Relaxed structures: amorphous SiO2/HfO2 with an oxide layer of 75% Cs and 25% Na

Each slab has the added oxide between SiO2 below and HfO2 above. Learned potentials melted, quenched and relaxed it. DFT then relaxed only its middle, for up to 12 steps.

A slab (Cs6Hf24Na2O100Si24), relaxed in r2SCAN:
156
Lattice="10.5 0 0 0 10.5 0 0 0 30" pbc="T T F"
O 9.453 1.031 5.402
O 2.692 1.472 5.414
O 0.976 9.902 5.394
O 3.265 4.152 5.637
O 9.105 8.671 5.601
O 3.424 9.337 5.587
O 4.354 6.725 5.66
O 8.498 3.562 5.783
Si 9.963 10.041 5.913
O 0.69 3.065 6.032
Si 2.359 10.477 6.009
O 5.934 4.643 6.072
O 8.193 6.123 6.127
Si 9.647 2.476 6.197
Si 2.338 2.895 6.164
Si 4.397 5.188 6.275
Si 4.208 8.184 6.407
Si 7.524 4.675 6.512
Si 8.807 7.499 6.734
O 5.645 8.907 6.685
O 9.979 10.101 7.535
O 2.252 0.192 7.641
O 10.143 7.243 7.597
O 2.799 2.696 7.721
O 9.347 2.107 7.76
O 3.961 5.355 7.843
O 3.351 7.867 7.76
O 7.769 8.031 7.841
O 7.481 0.161 7.887
Si 6.704 9.219 7.87
O 7.533 4.379 8.098
Si 9.003 0.622 8.317
Si 2.952 1.328 8.586
Si 3.072 6.487 8.595
O 1.5 6.109 8.729
O 4.458 0.77 8.849
Na 6.663 2.388 9.081
Si 0.062 6.81 9.104
O 5.951 9.209 9.306
Si 7.821 5.192 9.535
O 9.33 5.786 9.55
O 6.651 6.309 9.827
O 8.942 0.601 9.883
O 2.229 1.444 10.011
O 3.884 6.45 9.979
Si 5.133 10.393 10.06
O 0.353 7.877 10.231
O 7.586 3.998 10.608
O 6.098 0.998 10.774
Si 5.285 6.34 10.78
O 4.088 9.76 11.052
Si 9.406 0.456 11.458
Si 1.688 1.004 11.535
O 0.13 1.506 11.545
O 5.334 4.92 11.563
O 1.578 9.912 11.741
O 5.186 7.568 11.813
O 2.46 7.724 11.819
Si 0.781 8.425 11.813
O 9.678 9.434 11.838
Cs 2.002 4.754 11.978
Si 6.805 4.331 12.079
Si 3.824 8.508 12.095
Si 6.602 1.311 12.321
O 8.172 0.991 12.36
O 2.556 1.731 12.645
Na 8.487 7.451 12.591
O 6.421 2.874 12.682
O 7.614 5.337 12.953
O 0.227 7.485 12.99
O 5.744 0.419 13.283
O 3.988 9.01 13.617
Si 4.961 10.055 14.433
O 0.254 2.191 14.534
Hf 2.118 2.14 14.651
O 2.539 3.978 14.753
Cs 10.024 4.922 14.773
O 6.137 9.28 15.213
Cs 9.861 9.803 15.223
O 4.014 0.571 15.257
Cs 5.161 4.574 15.783
O 1.838 1.178 16.521
Cs 2.277 6.763 16.734
Cs 8.095 2.431 17.039
O 8.237 8.089 17.198
Hf 6.35 8.929 17.229
O 4.317 9.096 17.278
Hf 3.733 0.483 17.397
O 4.396 2.333 17.37
Si 1.044 1.508 17.921
O 6.662 0.142 18.055
O 10.139 0.741 18.149
O 0.975 3.039 18.368
O 6.232 3.955 18.712
O 2.087 0.533 18.775
O 6.232 7.648 18.8
O 0.1 7.666 18.92
Hf 8.625 7.675 19.089
O 3.2 4.392 19.168
Hf 4.53 2.947 19.271
O 3.158 7 19.325
O 4.526 0.704 19.419
O 8.38 5.767 19.727
O 8.22 1.757 20.026
O 8.386 9.531 19.997
Hf 6.588 0.468 20.121
Hf 9.762 0.545 20.152
Hf 1.666 3.82 20.241
Hf 4.843 7.579 20.226
Hf 1.56 7.609 20.313
Hf 7.129 4.42 20.361
Hf 2.785 0.369 20.676
O 3.083 2.401 20.715
O 3.262 8.966 20.73
O 0.465 2.103 20.847
O 5.878 2.396 20.831
O 0.921 5.704 20.801
O 0.692 9.559 20.832
O 5.681 5.752 20.852
O 5.787 9.291 20.902
O 1.835 0.534 22.483
O 7.085 0.533 22.485
O 1.835 4.027 22.481
O 7.084 4.03 22.486
O 1.833 7.533 22.479
O 7.082 7.531 22.484
O 4.557 0.529 22.673
O 9.807 0.536 22.68
O 4.556 4.026 22.678
O 9.805 4.032 22.677
O 4.555 7.527 22.676
O 9.805 7.533 22.679
Hf 0.424 2.284 22.968
Hf 5.674 2.278 22.966
Hf 0.419 5.781 22.963
Hf 5.67 5.777 22.967
Hf 0.421 9.284 22.965
Hf 5.672 9.279 22.966
Hf 3.089 0.527 24.067
Hf 8.337 0.533 24.07
Hf 3.086 4.025 24.067
Hf 8.337 4.03 24.07
Hf 3.083 7.527 24.064
Hf 8.334 7.53 24.069
O 1.793 2.282 24.443
O 7.043 2.281 24.443
O 1.789 5.782 24.434
O 7.039 5.784 24.442
O 1.791 9.279 24.439
O 7.04 9.281 24.441
O 4.236 2.274 24.492
O 9.485 2.284 24.496
O 4.23 5.776 24.491
O 9.482 5.78 24.492
O 4.233 9.278 24.488
O 9.482 9.283 24.491

A slab (Cs6Hf24Na2O100Si24), relaxed in r2SCAN:
156
Lattice="10.5 0 0 0 10.5 0 0 0 30" pbc="T T F"
O 9.097 1.572 5.262
O 8.231 4.339 5.351
O 7.171 6.848 5.352
O 8.261 9.441 5.408
O 0.413 10.182 5.651
Si 9.341 0.075 5.913
O 5.529 4.785 6.023
Si 7.1 5.345 6.033
Si 7.196 8.347 6.04
O 3.192 10.084 6.003
Si 8.939 3.014 6.054
O 5.653 8.899 6.058
O 5.599 0.946 6.236
O 2.897 3.779 6.475
O 10.487 3.394 6.565
Si 4.717 10.113 6.623
Si 1.708 10.411 6.635
O 1.726 1.472 7.074
O 7.702 2.66 7.078
Si 1.526 3.075 7.139
Si 4.393 4.19 7.081
Si 6.295 1.896 7.375
O 9.164 0.213 7.531
O 7.541 5.536 7.592
O 7.702 8.119 7.569
O 5.116 2.912 7.777
O 1.435 9.415 7.891
O 4.487 10.1 8.232
O 4.138 5.215 8.314
Si 7.386 6.855 8.536
O 6.744 0.899 8.566
O 1.603 3.578 8.672
Si 8.28 0.438 8.851
O 5.848 6.997 9.035
O 1.816 7.163 9.219
Si 1.627 8.774 9.334
O 9.143 1.63 9.481
Si 4.94 5.78 9.591
O 8.332 6.871 9.842
Si 4.295 10.098 9.826
O 8.074 9.839 10.018
O 2.961 9.25 10.088
Si 1.626 3.606 10.296
O 5.924 4.706 10.282
O 0.402 9.03 10.375
O 4.082 1.041 10.452
O 8.442 3.911 10.475
Si 2.268 6.483 10.627
O 5.521 9.37 10.562
O 3.868 6.253 10.698
Si 9.309 2.563 10.752
O 1.435 5.133 10.767
O 0.36 2.857 10.91
O 2.89 3.089 11.135
Si 6.948 9.713 11.197
Si 7.136 4.391 11.297
Si 8.267 7.081 11.458
Si 3.415 1.652 11.828
O 1.833 7.4 11.893
Si 0.5 8.345 11.862
O 7.391 8.347 11.97
O 8.857 1.926 12.144
O 7.572 5.756 12.1
O 9.745 7.309 12.056
O 6.84 0.442 12.23
O 2.113 0.786 12.309
O 6.681 3.271 12.345
Si 7.394 1.869 12.903
O 4.401 1.927 13.003
O 0.53 9.375 13.058
Na 3.885 3.934 13.567
Si 1.379 0.209 13.682
Cs 0.105 3.835 13.956
O 0.326 1.127 14.407
O 7.515 1.883 14.458
Cs 8.621 9.498 14.69
O 2.432 10.105 14.758
Cs 5.199 0.351 15.263
O 2.569 4.267 15.258
Cs 2.298 7.128 15.639
Cs 6.641 4.568 15.844
O 0.188 9.333 16.525
Hf 1.932 10.474 16.76
O 1.967 1.888 16.962
O 4.71 2.69 17.024
Hf 2.938 3.684 17.037
Cs 9.414 1.866 17.147
O 4.026 5.514 17.324
O 3.585 9.558 17.428
O 9.434 6.781 17.614
Hf 10.182 8.612 18.287
O 6.179 0.482 18.414
O 1.335 4.377 18.465
O 6.333 4.222 18.712
O 0.992 10.381 18.668
O 1.094 7.318 18.782
O 5.747 7.556 18.837
Hf 5.276 2.24 18.913
Hf 10.136 5.544 19.003
Hf 4.883 9.56 19.024
Hf 4.863 5.648 19.056
O 9.097 3.815 19.2
O 3.811 3.652 19.39
O 8.532 8.907 19.382
O 3.867 0.917 19.613
O 3.324 9.052 20.23
Hf 2.039 0.343 20.326
Na 7.685 0.406 20.324
Hf 2.128 4.083 20.333
O 3.338 5.96 20.317
O 8.625 6.095 20.268
Hf 7.251 7.652 20.314
Hf 7.524 4.221 20.36
Hf 2.1 7.54 20.474
O 1.3 2.247 20.741
O 6.426 2.464 20.67
O 0.811 5.677 20.821
O 6.156 5.785 20.839
O 6.09 9.244 20.824
O 0.848 9.198 20.919
O 2.117 0.522 22.495
O 7.369 0.53 22.502
O 2.119 4.026 22.496
O 7.369 4.02 22.502
O 2.118 7.524 22.5
O 7.368 7.524 22.501
O 4.841 0.525 22.691
O 10.09 0.524 22.69
O 4.841 4.023 22.694
O 10.091 4.025 22.693
O 4.842 7.523 22.695
O 10.09 7.525 22.694
Hf 0.705 2.275 22.977
Hf 5.958 2.274 22.987
Hf 0.706 5.775 22.982
Hf 5.955 5.773 22.984
Hf 0.706 9.274 22.981
Hf 5.955 9.275 22.982
Hf 3.369 0.522 24.08
Hf 8.621 0.524 24.085
Hf 3.369 4.022 24.083
Hf 8.621 4.023 24.086
Hf 3.37 7.523 24.084
Hf 8.62 7.524 24.084
O 2.075 2.275 24.45
O 4.516 2.272 24.509
O 7.326 2.277 24.464
O 9.769 2.273 24.506
O 2.075 5.774 24.457
O 4.517 5.772 24.509
O 7.326 5.775 24.457
O 9.767 5.774 24.508
O 2.075 9.278 24.455
O 4.516 9.273 24.506
O 7.326 9.278 24.455
O 9.767 9.274 24.508

A slab (Cs6Hf24Na2O100Si24), relaxed in r2SCAN:
156
Lattice="10.5 0 0 0 10.5 0 0 0 30" pbc="T T F"
O 8.393 4.509 5.131
O 8.244 7.063 5.121
O 7.973 9.884 5.205
O 0.347 5.81 5.342
O 7.394 2.097 5.473
O 5.726 4.216 5.606
O 3.001 4.612 5.635
Si 9.213 5.822 5.657
O 9.852 1.128 5.809
Si 7.237 3.66 5.909
Si 8.248 0.815 5.981
Si 8.273 8.459 5.962
O 0.649 3.451 6.052
Si 1.443 4.853 6.145
O 4.195 2.248 6.242
Si 4.308 3.884 6.329
O 9.821 8.393 6.399
Si 0.405 1.994 6.689
O 1.873 1.411 6.94
O 1.326 9.439 7.209
Si 3.43 1.327 7.33
O 9.158 5.789 7.284
O 7.431 8.527 7.378
O 3.8 10.243 7.434
O 7.784 0.582 7.535
O 7.485 3.846 7.522
O 1.698 5.361 7.676
Si 0.031 8.687 7.802
O 4.382 4.26 7.933
O 3.086 7.684 7.996
O 10.147 2.132 8.085
Si 2.68 9.255 8.057
Si 8.338 4.94 8.38
Si 7.905 9.722 8.416
Si 1.965 6.646 8.615
O 0.535 7.417 8.672
O 9.495 9.501 8.746
O 3.798 1.893 8.802
Si 4.434 3.34 9.299
O 7.229 5.738 9.3
O 9.353 4.229 9.41
Si 10.309 2.93 9.494
O 2.5 9.581 9.686
O 5.966 3.118 9.868
O 1.329 3.352 9.873
O 7.265 9.793 9.852
O 2.226 6.209 10.084
O 4.974 9.007 10.343
Na 1.924 1.171 10.35
O 3.543 3.888 10.487
O 9.946 1.818 10.633
Si 6.394 6.07 10.68
O 4.767 6.275 10.657
Si 3.544 9.289 10.97
Si 6.445 9.046 11.062
O 7.001 7.489 11.163
Si 3.271 6.356 11.291
Si 6.494 3.227 11.435
Si 2.021 3.799 11.411
O 3.541 0.173 11.81
O 6.515 4.848 11.757
O 3.08 7.943 11.798
O 8.018 2.862 11.853
Si 9.662 2.548 12.128
O 0.348 3.761 12.1
O 5.339 2.376 12.238
Cs 9.586 9.49 12.191
O 2.585 2.468 12.262
O 2.59 5.219 12.262
O 6.6 9.771 12.428
Si 3.931 1.592 12.672
O 9.84 1.613 13.369
O 4.02 1.273 14.201
Na 5.445 9.947 14.267
Cs 4.798 4.219 14.938
Cs 0.957 3.256 15.194
O 5.275 8.286 15.646
Cs 2.169 10.119 15.78
O 3.103 6.574 15.91
Si 4.46 7.303 16.564
Cs 7.946 7.635 16.977
O 5.366 6.096 17.19
Hf 1.735 6.639 17.407
O 0.517 8.138 17.458
O 0.632 5.045 17.627
Cs 7.093 1.44 17.694
O 4.172 0.686 17.805
O 1.505 1.67 17.758
O 3.706 8.096 17.838
O 4.223 3.715 18.157
Hf 3.182 2.203 18.776
O 9.601 10.299 18.938
Hf 5.479 5.14 19.032
Hf 4.242 9.672 19.054
O 2.02 6.464 19.328
Hf 0.321 1.377 19.362
O 9.38 2.724 19.413
O 6.98 6.449 19.398
Hf 0.108 8.637 19.427
O 6.176 9.584 19.408
O 1.761 9.946 19.401
O 9.84 6.721 19.554
O 6.654 3.702 19.66
Hf 0.476 4.853 19.722
O 1.605 3.144 19.817
O 3.656 0.87 20.378
O 4.417 5.599 20.612
O 3.678 8.645 20.829
Hf 8.047 3.079 20.889
Hf 8.208 6.606 20.883
O 7.316 1.236 20.978
O 9.368 4.737 21.041
O 9.019 8.659 20.965
Hf 7.303 9.75 21.038
Hf 2.942 6.764 21.093
O 0.682 0.95 21.403
O 1.092 8.443 21.374
Hf 2.293 10.187 21.368
O 1.431 5.458 21.528
O 6.66 8.082 21.966
O 7.167 5.503 22.364
O 9.441 6.741 22.669
O 8.918 2.635 22.77
O 3.769 3.109 22.888
O 6.297 3.174 23.006
O 3.837 6.579 23.012
Hf 10.194 8.639 22.962
O 3.787 10.229 23.048
O 6.4 10.227 22.997
O 9.107 10.332 23.025
O 1.015 3.202 23.231
Hf 0.346 5.198 23.213
Hf 5.277 1.456 23.383
Hf 5.383 4.989 23.413
Hf 10.445 1.4 23.49
O 1.087 10.043 23.555
Hf 5.184 8.668 23.726
O 1.109 7.146 23.761
Hf 7.958 6.41 24.085
O 5.982 6.937 24.215
Hf 7.869 3.102 24.409
O 9.262 4.835 24.421
Hf 2.563 3.205 24.533
O 8.697 8.31 24.524
Hf 7.737 10.289 24.562
Hf 2.803 6.551 24.67
Hf 2.662 10.425 24.694
O 3.91 1.526 24.924
O 6.631 1.541 24.892
O 3.988 4.817 24.932
O 6.832 4.776 24.911
O 9.106 1.459 25.043
O 1.533 4.96 24.974
O 1.432 1.535 25.096
O 3.364 8.506 25.119
O 6.121 9.346 25.301

A slab (Cs6Hf24Na2O100Si24), relaxed in r2SCAN:
156
Lattice="10.5 0 0 0 10.5 0 0 0 30" pbc="T T F"
O 4.413 2.258 5.27
O 3.94 5.146 5.32
O 2.058 3.404 5.458
O 4.41 7.723 5.574
O 2.868 0.084 5.73
O 1.858 6.798 5.729
O 5.436 10.142 5.661
Si 3.628 3.621 5.803
O 9.622 7.086 5.778
O 7.02 7.79 5.935
Si 4.308 0.776 6.018
O 0.536 1.276 5.967
Si 3.434 6.524 6.056
O 0.703 9.109 6.148
Si 5.616 8.594 6.225
O 10.113 3.799 6.299
Si 0.883 2.815 6.388
O 7.891 5.193 6.408
Si 0.564 7.515 6.406
Si 8.194 6.815 6.529
Si 1.424 10.497 6.467
O 8.135 2.381 7.12
Si 8.693 3.921 7.072
O 3.928 3.719 7.392
O 4.317 1.161 7.61
O 3.536 6.479 7.665
O 5.439 8.671 7.841
O 1.507 2.741 7.904
O 0.491 7.145 8.002
O 1.609 0.13 8.089
O 6.822 0.281 8.138
O 8.406 7.182 8.11
Si 4.563 2.6 8.347
Si 7.302 1.797 8.404
O 6.127 2.892 8.445
O 8.848 4.271 8.633
Si 1.221 1.483 8.891
Si 9.74 7.282 9.048
Si 6.03 9.64 8.992
O 10.123 1.431 9.057
Si 3.423 6.189 9.25
O 2.575 4.831 9.607
O 9.909 8.733 9.745
O 4.973 6.083 9.82
O 4.091 2.757 9.866
O 7.129 8.878 9.919
O 7.839 1.719 9.957
O 2.641 7.436 9.967
O 4.918 10.209 10.021
Si 8.775 4.649 10.183
O 9.606 6.09 10.217
O 1.733 2.122 10.305
Si 9.381 1.753 10.448
Si 2.75 3.434 10.459
O 7.247 4.836 10.732
O 9.496 3.347 10.963
Si 5.936 5.789 11.104
Si 10.033 9.304 11.264
O 9.856 0.464 11.374
Si 2.451 7.906 11.521
Si 7.164 8.599 11.517
Si 4.68 10.164 11.681
O 6.644 7.09 11.755
O 0.968 8.672 11.779
O 3.626 8.914 11.92
O 2.711 3.894 11.992
O 8.72 8.711 12.051
O 4.972 5.154 12.233
O 6.176 9.637 12.246
O 4.247 0.965 12.407
O 2.586 6.544 12.409
Si 3.413 5.143 12.871
Cs 6.676 2.507 13.063
Cs 10.074 6.048 13.52
Cs 2.115 1.785 14.155
O 3.321 4.856 14.386
O 8.609 4.011 14.6
O 9.963 1.108 15.299
Hf 9.409 2.89 15.946
Cs 1.958 6.739 16.439
Hf 9.088 0.003 16.846
Cs 5.278 1.492 16.794
Cs 7.322 6.264 16.779
O 7.487 9.382 16.939
O 8.078 1.977 17.002
O 0.312 3.748 17.026
O 10.455 9.146 17.175
O 1.837 0.026 18.899
O 9.002 0.105 18.875
O 5.271 4.899 18.924
O 2.137 5.243 18.877
O 9.269 5.387 18.877
O 1.852 7.851 18.888
O 5.639 10.388 18.893
Hf 0.321 4.102 19.031
Hf 7.254 9.195 19
O 6.17 7.576 19.191
Na 3.796 9.046 19.187
Hf 0.356 9.111 19.217
Na 7.532 3.905 19.309
O 8.896 8.052 19.404
Hf 3.583 3.96 19.473
O 4.204 2.086 19.623
O 9.642 2.714 19.741
O 1.814 2.89 19.876
Hf 2.139 1.033 20.498
O 7.102 2.186 20.534
Hf 5.47 6.259 20.486
Hf 2.029 6.662 20.514
Hf 5.559 0.944 20.575
Hf 8.861 1.199 20.601
Hf 9.21 6.453 20.578
O 3.851 7.423 20.698
O 0.359 7.769 20.896
O 0.276 0.1 20.984
O 0.354 5.177 20.974
O 7.352 5.524 21.026
O 7.299 10.131 20.974
O 3.771 4.92 21.114
O 3.773 10.456 21.11
O 2.046 1.072 22.709
O 5.547 1.07 22.707
O 9.048 1.07 22.707
O 2.046 6.323 22.716
O 5.546 6.321 22.711
O 9.051 6.32 22.714
O 2.049 3.797 22.909
O 5.547 3.796 22.907
O 9.05 3.795 22.907
O 2.049 9.045 22.906
O 5.549 9.044 22.904
O 9.053 9.043 22.906
Hf 0.299 4.911 23.201
Hf 3.798 4.911 23.2
Hf 7.3 4.909 23.198
Hf 0.3 10.16 23.193
Hf 3.799 10.16 23.192
Hf 7.301 10.158 23.191
Hf 2.048 2.323 24.295
Hf 5.548 2.321 24.293
Hf 9.049 2.321 24.293
Hf 2.049 7.576 24.299
Hf 5.55 7.574 24.295
Hf 9.051 7.573 24.297
O 0.296 1.028 24.666
O 3.801 1.029 24.663
O 7.299 1.029 24.661
O 0.299 3.468 24.723
O 3.798 3.469 24.722
O 7.299 3.469 24.721
O 0.297 6.278 24.675
O 3.804 6.28 24.671
O 7.296 6.281 24.666
O 0.301 8.72 24.722
O 3.798 8.722 24.719
O 7.301 8.721 24.718

A slab (Cs6Hf24Na2O100Si24), relaxed in r2SCAN:
156
Lattice="10.5 0 0 0 10.5 0 0 0 30" pbc="T T F"
O 0.461 9.756 5.236
O 0.655 1.933 5.342
O 9.621 7.134 5.431
O 3.019 0.403 5.669
O 9.746 4.379 5.736
Si 1.363 0.512 5.846
Si 9.87 8.713 5.93
O 8.379 9.39 5.92
Si 10.28 2.947 6.327
O 5.738 10.232 6.349
Si 9.252 5.818 6.379
Si 4.124 10.233 6.726
O 7.651 5.815 6.785
O 3.642 8.702 6.787
O 8.962 2.128 6.864
O 4.944 6.432 6.863
Si 7.14 9.61 6.977
Na 6.312 3.405 7.095
O 2.16 6.698 7.326
O 0.056 8.493 7.383
O 1.25 0.537 7.462
O 4.259 2.964 7.533
Si 3.674 7.267 7.498
O 0.745 3.134 7.642
Si 6.43 6.566 7.577
O 6.796 8.162 7.64
O 10.139 5.967 7.736
Si 0.728 7.141 7.978
O 7.773 0.113 8.09
O 4.055 0.388 8.22
Si 8.644 1.46 8.316
Si 0.999 1.764 8.499
Si 3.97 1.981 8.701
O 7.56 2.501 8.966
O 6.143 5.999 9.099
O 3.961 7.389 9.093
O 10.04 1.367 9.164
O 2.383 1.955 9.343
O 0.711 7.391 9.576
O 5.106 2.144 9.929
Si 4.846 6.367 10.033
Si 6.668 2.332 10.349
O 4.074 4.995 10.425
Si 10.428 7.385 11.009
O 7.269 1.018 11.065
O 8.784 7.178 11.137
Cs 2.858 9.971 11.219
O 7.086 3.585 11.307
O 1.766 4.061 11.312
O 5.253 7.23 11.282
O 9.705 3.847 11.594
Si 3.307 4.26 11.661
O 0.18 8.847 11.664
O 0.558 6.196 11.877
O 5.967 9.591 12.14
O 3.868 2.845 12.335
Si 0.533 4.589 12.263
Si 7.143 0.16 12.44
Si 8.293 3.914 12.373
Si 8.312 6.982 12.712
Si 5.488 8.088 12.651
O 8.588 10.066 12.814
O 8.242 5.401 13.035
O 3.664 5.082 13.064
O 6.884 7.491 13.226
Si 10.008 9.263 13.153
O 6.558 1.097 13.642
O 9.408 7.759 13.646
O 4.249 8.155 13.582
O 8.279 2.978 13.735
Si 4.299 3.695 13.718
O 5.909 3.742 13.728
O 0.621 4.386 13.81
O 0.57 9.963 14.04
Si 6.814 2.541 14.385
Cs 3.949 0.163 14.751
O 3.809 3.205 15.143
Na 9.364 4.875 15.141
Cs 2.158 6.551 15.166
Cs 10.466 1.847 15.853
O 6.471 2.488 15.924
Cs 7.416 8.104 16.296
Hf 4.795 3.383 16.996
O 5.503 10.101 17.118
O 9.544 9.794 17.228
O 9.508 4.685 17.284
O 5.882 4.925 17.381
O 3.16 4.427 17.498
Cs 2.335 9.786 17.706
O 4.675 2.025 18.556
Hf 5.979 0.266 18.787
O 0.521 1.095 18.898
O 7.823 1.433 18.858
O 7.846 6.679 18.933
Hf 9.324 10.439 18.942
O 4.212 6.786 18.977
Hf 9.368 5.169 19.057
O 0.847 6.122 19.094
Hf 2.756 5.241 19.235
Hf 6.027 5.615 19.231
O 7.447 9.443 19.474
O 7.437 4.285 19.812
O 4.782 9.707 19.96
O 2.254 3.501 20.056
O 4.621 4.4 20.084
O 9.837 8.829 20.145
O 9.829 3.534 20.16
O 2.253 8.778 20.224
Hf 0.797 2.147 20.503
Hf 4.137 2.486 20.533
Hf 7.944 2.505 20.538
Hf 0.809 7.527 20.609
Hf 7.972 7.871 20.55
Hf 4.075 8.033 20.584
O 6.026 1.642 20.956
O 6.068 6.927 20.955
O 2.605 1.248 21.094
O 9.472 1.169 21.098
O 2.578 6.389 21.105
O 9.477 6.463 21.074
O 0.783 2.491 22.709
O 4.28 2.492 22.706
O 7.782 2.493 22.706
O 0.786 7.744 22.702
O 4.283 7.742 22.704
O 7.786 7.744 22.703
O 0.78 5.215 22.903
O 4.283 5.216 22.902
O 7.781 5.215 22.901
O 0.782 10.464 22.902
O 4.282 10.465 22.899
O 7.785 10.467 22.901
Hf 2.532 1.079 23.19
Hf 6.033 1.08 23.188
Hf 9.534 1.081 23.192
Hf 2.532 6.329 23.186
Hf 6.032 6.331 23.188
Hf 9.53 6.329 23.189
Hf 0.781 3.743 24.293
Hf 4.282 3.743 24.291
Hf 7.78 3.743 24.291
Hf 0.782 8.991 24.29
Hf 4.282 8.993 24.288
Hf 7.783 8.994 24.288
O 2.532 2.447 24.663
O 6.032 2.447 24.661
O 9.534 2.449 24.663
O 2.532 4.889 24.714
O 6.032 4.889 24.715
O 9.528 4.889 24.717
O 2.532 7.698 24.657
O 6.035 7.699 24.659
O 9.533 7.698 24.66
O 2.533 10.139 24.716
O 6.032 10.139 24.713
O 9.532 10.14 24.718

A slab (Cs6Hf24Na2O100Si24), relaxed in r2SCAN:
156
Lattice="10.5 0 0 0 10.5 0 0 0 30" pbc="T T F"
O 3.448 8.718 5.232
O 0.634 7.739 5.387
O 6.03 9.548 5.362
O 8.596 8.468 5.72
O 4.009 0.845 5.828
Si 4.506 9.771 5.943
O 7.993 0.663 5.993
Si 2.166 7.961 5.958
O 9.42 3.087 6.112
Si 7.485 9.611 6.135
O 9.349 5.873 6.204
O 2.666 6.396 6.184
O 3.148 3.468 6.296
Si 9.773 7.464 6.276
O 10.472 0.589 6.378
Si 9.185 1.55 6.671
Si 3.411 1.947 6.891
Si 9.834 4.478 6.917
Si 2.521 4.906 6.892
O 0.948 4.583 7.066
O 1.863 9.152 7.072
Si 1.078 0.036 7.434
O 2.069 1.305 7.549
O 4.611 9.432 7.541
O 7.209 9.273 7.697
O 10.144 7.732 7.853
O 4.399 2.02 8.188
O 3.348 5.159 8.249
O 8.902 1.745 8.272
O 9.188 4.302 8.406
Si 5.838 8.989 8.495
O 0.243 10.16 8.774
O 5.655 7.423 8.884
Si 0.098 8.612 9.236
Si 9.156 2.947 9.32
Si 3.885 1.777 9.693
O 2.983 0.447 9.786
Si 3.204 4.759 9.81
O 5.906 9.792 9.871
O 1.581 8.52 10.013
O 0.099 3.021 10.12
O 3.128 3.167 10.095
O 7.111 5.696 10.259
Si 5.715 6.544 10.257
O 9.461 8.374 10.344
O 7.997 2.811 10.462
O 1.779 5.207 10.489
O 4.469 5.501 10.493
O 5.133 1.719 10.708
Si 2.631 9.628 10.687
O 9.699 5.331 10.857
Si 0.478 4.362 10.978
O 3.957 8.86 11.101
Si 8.219 5.637 11.434
Si 5.732 9.149 11.388
O 5.813 7.489 11.558
O 7.426 9.35 11.78
Si 8.807 8.533 11.858
O 1.995 10.331 12.022
Si 7.854 2.875 12.081
Si 5.2 1.337 12.264
O 8.373 6.968 12.297
O 7.793 4.449 12.486
O 0.667 3.993 12.569
O 5.379 10.276 12.585
O 9.195 2.22 12.736
O 6.536 2.175 12.758
O 3.775 1.734 12.965
O 9.751 8.965 13.045
Si 2.487 0.684 13.327
Cs 1.847 7.701 13.439
Si 0.044 2.778 13.496
O 1.214 1.687 13.632
Cs 3.52 4.47 14.081
Na 9.037 7.169 14.436
O 2.828 10.295 14.568
Cs 8.215 0.148 14.653
O 10.084 3.199 14.974
O 3.489 6.806 15.953
Cs 5.085 9.298 16.025
O 9.297 5.668 16.194
O 0.695 7.687 16.272
O 8.042 8.194 16.35
O 1.857 3.845 16.507
Cs 1.103 0.443 16.642
Hf 10.273 4.131 16.752
Cs 6.338 5.477 17.057
Hf 2.271 7.135 17.325
Hf 9.468 7.454 17.325
O 8.912 3.164 17.912
O 2.881 8.901 18.093
O 0.83 5.541 18.163
Hf 2.458 3.98 18.346
O 10.304 9.02 18.473
O 3.546 5.743 18.593
O 0.923 2.665 18.816
O 4.024 2.799 18.808
O 8.966 6.358 19.015
O 5.207 9.645 19.161
Hf 8.482 2.955 19.778
O 6.843 4.032 19.827
Hf 3.339 9.427 19.874
O 8.101 9.535 20.048
O 6.991 1.536 20.093
Hf 0.075 6.026 20.131
O 1.746 7.328 20.069
Hf 10.067 9.566 20.245
O 1.764 0.26 20.267
Hf 5.295 2.795 20.314
O 1.827 4.517 20.437
Hf 3.247 6.081 20.524
Hf 1.17 2.135 20.633
Hf 6.384 10.198 20.559
Na 7.307 6.141 20.68
O 9.816 1.257 20.774
O 9.606 4.278 20.891
O 4.516 0.885 20.993
O 4.212 7.877 20.963
O 4.428 4.452 21.054
O 9.807 7.769 21.057
O 5.774 2.645 22.61
O 0.524 2.655 22.61
O 0.526 6.144 22.604
O 5.775 6.147 22.607
O 0.526 9.646 22.609
O 5.776 9.641 22.61
O 3.248 2.645 22.803
O 8.497 2.65 22.801
O 3.25 6.144 22.8
O 8.5 6.147 22.797
O 3.25 9.644 22.801
O 8.502 9.65 22.803
Hf 4.365 0.894 23.094
Hf 9.614 0.9 23.093
Hf 4.365 4.396 23.093
Hf 9.617 4.399 23.091
Hf 4.368 7.894 23.093
Hf 9.617 7.896 23.088
Hf 1.78 2.646 24.192
Hf 7.03 2.647 24.194
Hf 1.781 6.144 24.189
Hf 7.033 6.145 24.191
Hf 1.781 9.643 24.191
Hf 7.032 9.645 24.192
O 0.488 0.902 24.563
O 2.928 0.893 24.616
O 5.737 0.895 24.563
O 8.178 0.898 24.619
O 0.489 4.402 24.566
O 2.93 4.395 24.617
O 5.74 4.399 24.563
O 8.181 4.397 24.616
O 0.49 7.896 24.56
O 2.93 7.894 24.617
O 5.74 7.896 24.567
O 8.182 7.895 24.613
